Relaxed structures: SrAuSi

In SrAuSi, one Au atom in 8 was replaced by Li or Cd. All runs used one cell of 24 atoms, in which the atoms and the lattice relaxed.

SrAuSi (P-6m2), relaxed in HSE06:
{"group": "P-6m2", "cell": {"a": 4.277, "c": 4.685}, "sites": [["Au", "1b", 0, 0, 0.5], ["Si", "1d", "1/3", "2/3", 0.5], ["Sr", "1e", "2/3", "1/3", 0]]}

Li substituting for Au in SrAuSi (P-6m2), 1 in 8, relaxed in r2SCAN:
{"group": "P-6m2", "cell": {"a": 8.602, "c": 9.23}, "sites": [["Au", "1b", 0, 0, 0.5], ["Au", "3j", 0.0019, 0.501, 0], ["Au", "3k", 0.5, 0.0001, 0.5], ["Li", "1a", 0, 0, 0], ["Si", "1c", "1/3", "2/3", 0], ["Si", "1d", "1/3", "2/3", 0.5], ["Si", "3j", 0.3447, 0.1724, 0], ["Si", "3k", 0.3332, 0.1666, 0.5], ["Sr", "2i", "2/3", "1/3", 0.2508], ["Sr", "6n", 0.168, 0.3361, 0.2494]]}

Li substituting for Au in SrAuSi (P-6m2), 1 in 8, relaxed in PBEsol:
{"group": "P-6m2", "cell": {"a": 8.565, "c": 9.043}, "sites": [["Au", "1b", 0, 0, 0.5], ["Au", "3j", 0.0022, 0.5011, 0], ["Au", "3k", 0.5001, 0.0001, 0.5], ["Li", "1a", 0, 0, 0], ["Si", "1c", "1/3", "2/3", 0], ["Si", "1d", "1/3", "2/3", 0.5], ["Si", "3j", 0.3445, 0.1723, 0], ["Si", "3k", 0.333, 0.1665, 0.5], ["Sr", "2i", "2/3", "1/3", 0.2515], ["Sr", "6n", 0.1679, 0.3358, 0.2495]]}

Li substituting for Au in SrAuSi (P-6m2), 1 in 8, relaxed in r2SCAN+SOC:
{"group": "P-6m2", "cell": {"a": 8.572, "c": 9.24}, "sites": [["Au", "1b", 0, 0, 0.5], ["Au", "3j", 0.0019, 0.501, 0], ["Au", "3k", 0.5001, 0.0001, 0.5], ["Li", "1a", 0, 0, 0], ["Si", "1c", "1/3", "2/3", 0], ["Si", "1d", "1/3", "2/3", 0.5], ["Si", "3j", 0.3456, 0.1728, 0], ["Si", "3k", 0.3329, 0.1665, 0.5], ["Sr", "2i", "2/3", "1/3", 0.2522], ["Sr", "6n", 0.1681, 0.3363, 0.2506]]}

Li substituting for Au in SrAuSi (P-6m2), 1 in 8, relaxed in HSE06:
{"group": "P-6m2", "cell": {"a": 8.618, "c": 9.24}, "sites": [["Au", "1b", 0, 0, 0.5], ["Au", "3j", 0.0027, 0.5013, 0], ["Au", "3k", 0.0003, 0.5001, 0.5], ["Li", "1a", 0, 0, 0], ["Si", "1c", "1/3", "2/3", 0], ["Si", "1d", "1/3", "2/3", 0.5], ["Si", "3j", 0.3471, 0.1736, 0], ["Si", "3k", 0.3336, 0.1668, 0.5], ["Sr", "2i", "2/3", "1/3", 0.2513], ["Sr", "6n", 0.1677, 0.3354, 0.2494]]}

Cd substituting for Au in SrAuSi (P-6m2), 1 in 8, relaxed in r2SCAN:
{"group": "P-6m2", "cell": {"a": 8.593, "c": 9.329}, "sites": [["Au", "1b", 0, 0, 0.5], ["Au", "3j", 0.0025, 0.5012, 0], ["Au", "3k", 0.5003, 0.0006, 0.5], ["Cd", "1a", 0, 0, 0], ["Si", "1c", "1/3", "2/3", 0], ["Si", "1d", "1/3", "2/3", 0.5], ["Si", "3j", 0.3451, 0.1725, 0], ["Si", "3k", 0.3333, 0.1666, 0.5], ["Sr", "2i", "2/3", "1/3", 0.251], ["Sr", "6n", 0.1687, 0.3374, 0.2521]]}

Cd substituting for Au in SrAuSi (P-6m2), 1 in 8, relaxed in PBEsol:
{"group": "P-6m2", "cell": {"a": 8.548, "c": 9.166}, "sites": [["Au", "1b", 0, 0, 0.5], ["Au", "3j", 0.0026, 0.5013, 0], ["Au", "3k", 0.5003, 0.0006, 0.5], ["Cd", "1a", 0, 0, 0], ["Si", "1c", "1/3", "2/3", 0], ["Si", "1d", "1/3", "2/3", 0.5], ["Si", "3j", 0.3446, 0.1723, 0], ["Si", "3k", 0.3333, 0.1666, 0.5], ["Sr", "2i", "2/3", "1/3", 0.2514], ["Sr", "6n", 0.1686, 0.3372, 0.2523]]}

Cd substituting for Au in SrAuSi (P-6m2), 1 in 8, relaxed in r2SCAN+SOC:
{"group": "P-6m2", "cell": {"a": 8.574, "c": 9.304}, "sites": [["Au", "1b", 0, 0, 0.5], ["Au", "3j", 0.0025, 0.5013, 0], ["Au", "3k", 0.5003, 0.0007, 0.5], ["Cd", "1a", 0, 0, 0], ["Si", "1c", "1/3", "2/3", 0], ["Si", "1d", "1/3", "2/3", 0.5], ["Si", "3j", 0.3456, 0.1728, 0], ["Si", "3k", 0.333, 0.1665, 0.5], ["Sr", "2i", "2/3", "1/3", 0.2519], ["Sr", "6n", 0.1688, 0.3376, 0.2527]]}

Cd substituting for Au in SrAuSi (P-6m2), 1 in 8, relaxed in HSE06:
{"group": "P-6m2", "cell": {"a": 8.607, "c": 9.357}, "sites": [["Au", "1b", 0, 0, 0.5], ["Au", "3j", 0.0025, 0.5013, 0], ["Au", "3k", 0.5003, 0.0005, 0.5], ["Cd", "1a", 0, 0, 0], ["Si", "1c", "1/3", "2/3", 0], ["Si", "1d", "1/3", "2/3", 0.5], ["Si", "3j", 0.3459, 0.1729, 0], ["Si", "3k", 0.3335, 0.1667, 0.5], ["Sr", "2i", "2/3", "1/3", 0.2507], ["Sr", "6n", 0.1688, 0.3376, 0.252]]}
